Relaxed point defects in Ag2Al2Se3S (C2)

Each is one defect in a periodic cell, named by the atoms that it adds and removes. Nearby atoms may have rearranged, and its site needn't be the most stable one. Unless it was free, the lattice is the bulk crystal's, which may come from another functional.

One interstitial H atom (Ag12Al12HS6Se18, charge +1), loosely relaxed in r2SCAN:
49
Lattice="-3.3327 8.9747 -5.1691 3.3327 8.9747 5.1691 5.5606 0 -10.3699" pbc="T T T"
H 1.145 10.141 -11.96
Se 3.364 7.371 -11.941
Se 3.283 13.368 -11.82
Ag 1.505 8.345 -10.509
Se 5.461 4.236 -10.394
Se 5.518 10.18 -10.373
Ag 3.602 6.067 -9.614
Ag 3.728 11.986 -9.571
Se 1.696 10.386 -8.921
Al 6.123 2.991 -8.49
Al 5.994 14.827 -8.482
Al 5.992 8.86 -8.434
S 4.11 1.837 -7.958
S 4.142 7.724 -7.782
S 4.156 13.716 -7.775
Al 2.288 14.844 -7.171
Al 2.18 2.986 -7.136
Al 2.299 8.875 -7.142
Se 6.619 10.367 -6.681
Se 0.505 13.335 -6.677
Se 0.527 7.346 -6.648
Ag 4.594 5.985 -5.994
Ag -1.474 8.937 -6.023
Ag 4.578 11.92 -6.031
Se 2.759 4.213 -5.199
Se 2.744 10.185 -5.2
Se 2.584 16.112 -5.154
Ag 7.014 8.884 -4.524
Ag 0.905 5.988 -4.36
Ag 0.925 11.984 -4.416
Se 5.011 7.375 -3.751
Se -1.094 10.372 -3.781
Se 4.977 13.37 -3.795
Al 3.187 2.879 -3.259
Al 3.225 8.88 -3.262
Al 3.162 14.83 -3.221
S 1.36 1.746 -2.582
S 1.39 7.741 -2.6
S 1.347 13.66 -2.571
Al -0.491 2.903 -1.979
Al -0.431 8.929 -1.988
Al -0.482 14.86 -1.985
Se 3.863 10.344 -1.474
Ag 1.803 5.922 -0.865
Ag 1.821 11.9 -0.804
Se 0.006 16.156 -0.043
Ag 4.135 9.011 0.835
Se 2.187 7.334 1.401
Se 2.234 13.342 1.407

One interstitial H atom (Ag12Al12HS6Se18, charge -1), loosely relaxed in r2SCAN:
49
Lattice="-3.3327 8.9747 -5.1691 3.3327 8.9747 5.1691 5.5606 0 -10.3699" pbc="T T T"
Se 3.51 7.58 -11.925
Se 3.341 13.378 -11.817
Ag 1.406 8.956 -11.186
Se 5.494 4.229 -10.346
Ag 3.643 6.127 -9.725
Ag 3.783 11.985 -9.531
Se 1.733 10.385 -8.925
Al 6.026 2.911 -8.423
Al 6.038 8.908 -8.428
Al 6.077 14.993 -8.363
S 4.202 1.738 -7.799
S 4.207 7.722 -7.794
S 4.205 13.825 -7.792
Al 2.382 2.906 -7.155
Al 2.332 14.988 -7.21
Al 2.378 8.908 -7.15
Se 0.568 7.402 -6.672
Se 0.631 13.393 -6.681
Se 6.683 10.379 -6.646
Ag -1.493 8.96 -6.069
Ag 4.649 12.001 -6.049
Ag 4.783 6.141 -5.861
Se 2.933 4.224 -5.236
Se 2.804 10.22 -5.223
Se 2.845 16.194 -5.195
Ag 0.964 5.826 -4.564
Ag 6.999 8.92 -4.391
Ag 0.903 12 -4.433
Se -1.123 10.409 -3.832
Se 5.071 13.381 -3.754
Se 4.89 7.569 -3.646
Al 3.294 2.941 -3.255
Al 3.271 14.87 -3.256
Al 2.836 9.076 -3.076
S 1.424 1.828 -2.609
S 1.42 7.366 -2.611
H 1.427 10.026 -2.6
S 1.428 13.714 -2.601
Al 0.002 9.071 -2.135
Al -0.443 2.94 -1.951
Al -0.418 14.866 -1.948
Se 3.978 10.395 -1.373
Ag 1.986 12.012 -0.764
Ag 1.899 5.842 -0.663
Se 0.072 10.221 0.01
Se 0.02 16.196 -0.014
Ag 4.352 8.939 0.869
Se 2.283 7.395 1.466
Se 2.223 13.402 1.483

One interstitial H atom (Ag12Al12HS6Se18, atomic moments summing to 0.7 μB), relaxed in r2SCAN:
49
Lattice="-3.3327 8.9747 -5.1691 3.3327 8.9747 5.1691 5.5606 0 -10.3699" pbc="T T T"
Se 3.398 7.276 -11.681
Se 3.452 13.275 -11.716
Ag 1.343 8.889 -11.294
Se 5.596 16.2 -10.306
Ag 3.751 11.85 -9.397
Ag 3.767 5.784 -9.317
Se 1.631 10.346 -8.981
Al 6.036 2.924 -8.377
Al 6.056 8.936 -8.388
Al 6.051 14.868 -8.365
S 4.168 1.776 -7.779
H 4.171 4.881 -7.781
S 4.171 7.865 -7.778
S 4.17 13.746 -7.779
Al 2.301 2.925 -7.18
Al 2.283 8.934 -7.169
Al 2.289 14.867 -7.192
Se 0.565 7.349 -6.677
Se 6.708 10.346 -6.575
Se 0.565 13.309 -6.633
Ag 4.574 5.784 -6.238
Ag 4.588 11.851 -6.16
Ag -1.431 8.952 -5.983
Se 2.744 16.201 -5.252
Se 2.661 4.199 -5.174
Se 2.701 10.22 -5.201
Ag 0.835 6.004 -4.349
Ag 6.997 8.889 -4.265
Ag 0.846 11.944 -4.289
Se 4.942 7.277 -3.874
Se 4.889 13.276 -3.842
Se -1.135 10.306 -3.678
Al 3.23 8.864 -3.299
Al 3.216 14.887 -3.301
Al 3.21 2.891 -3.25
S 1.39 1.713 -2.593
S 1.388 7.734 -2.593
S 1.39 13.751 -2.594
Al -0.432 2.891 -1.938
Al -0.454 8.866 -1.892
Al -0.436 14.888 -1.887
Se 3.913 10.303 -1.511
Ag 1.933 11.943 -0.898
Ag 1.945 6.004 -0.838
Se 0.118 4.199 -0.013
Se 0.077 10.218 0.012
Ag 4.21 8.951 0.796
Se 2.214 13.311 1.446
Se 2.213 7.349 1.49
